Relaxed crystal structures

Ba3CoO5 (I4/mcm), relaxed in r2SCAN+rVV10:
{"group": "I4/mcm", "cell": {"a": 7.229, "c": 11.614}, "sites": [["Ba", "4a", 0, 0, 0.25], ["Ba", "8h", 0.1747, 0.6747, 0], ["Co", "4b", 0, 0.5, 0.25], ["O", "4c", 0, 0, 0], ["O", "16l", 0.1392, 0.6392, 0.6567]]}

BiCoO3 (P4mm), relaxed in r2SCAN+rVV10:
{"group": "P4mm", "cell": {"a": 3.704, "c": 4.681}, "sites": [["Bi", "1a", 0, 0, 0], ["Co", "1b", 0.5, 0.5, 0.5685], ["O", "1b", 0.5, 0.5, 0.1956], ["O", "2c", 0.5, 0, 0.7206]]}

K3CoO4 (I-42m), relaxed in r2SCAN+rVV10:
{"group": "I-42m", "cell": {"a": 6.294, "c": 7.049}, "sites": [["Co", "2a", 0, 0, 0], ["K", "2b", 0, 0, 0.5], ["K", "4d", 0, 0.5, 0.25], ["O", "8i", 0.1763, 0.1763, 0.103]]}

K2CoO3 (Cmcm), relaxed in r2SCAN+rVV10:
{"group": "Cmcm", "cell": {"a": 9.613, "b": 6.928, "c": 5.257}, "sites": [["K", "8g", 0.1604, 0.6549, 0.25], ["Co", "4c", 0, 0.0756, 0.25], ["O", "4c", 0, 0.332, 0.25], ["O", "8e", 0.1254, 0, 0]]}

Rb2CoO3 (Cmcm), relaxed in r2SCAN+rVV10:
{"group": "Cmcm", "cell": {"a": 10.101, "b": 7.239, "c": 5.303}, "sites": [["Rb", "8g", 0.1611, 0.655, 0.25], ["Co", "4c", 0, 0.0724, 0.25], ["O", "4c", 0, 0.3192, 0.25], ["O", "8e", 0.1188, 0, 0]]}

Rb2Co2O5 (C2/m), relaxed in r2SCAN+rVV10:
{"group": "C2/m", "cell": {"a": 10.628, "b": 3.723, "c": 6.964, "beta": 97.59}, "sites": [["Rb", "4i", 0.4002, 0, 0.6698], ["Co", "4i", 0.1473, 0, 0.897], ["O", "4i", 0.1213, 0, 0.6487], ["O", "4i", 0.3071, 0, 1.0695], ["O", "2a", 0, 0, 0]]}

Cs2CoO3 (C2/m), relaxed in r2SCAN+rVV10:
{"group": "C2/m", "cell": {"a": 12.047, "b": 6.197, "c": 8.544, "beta": 127.12}, "sites": [["Cs", "4i", 0.196, 0, 0.8048], ["Cs", "4i", 0.434, 0, 0.6574], ["Co", "4i", 0.1124, 0, 0.1721], ["O", "4i", 0.274, 0, 0.2176], ["O", "4i", 0.1144, 0, 0.3773], ["O", "4g", 0, 0.2212, 0]]}
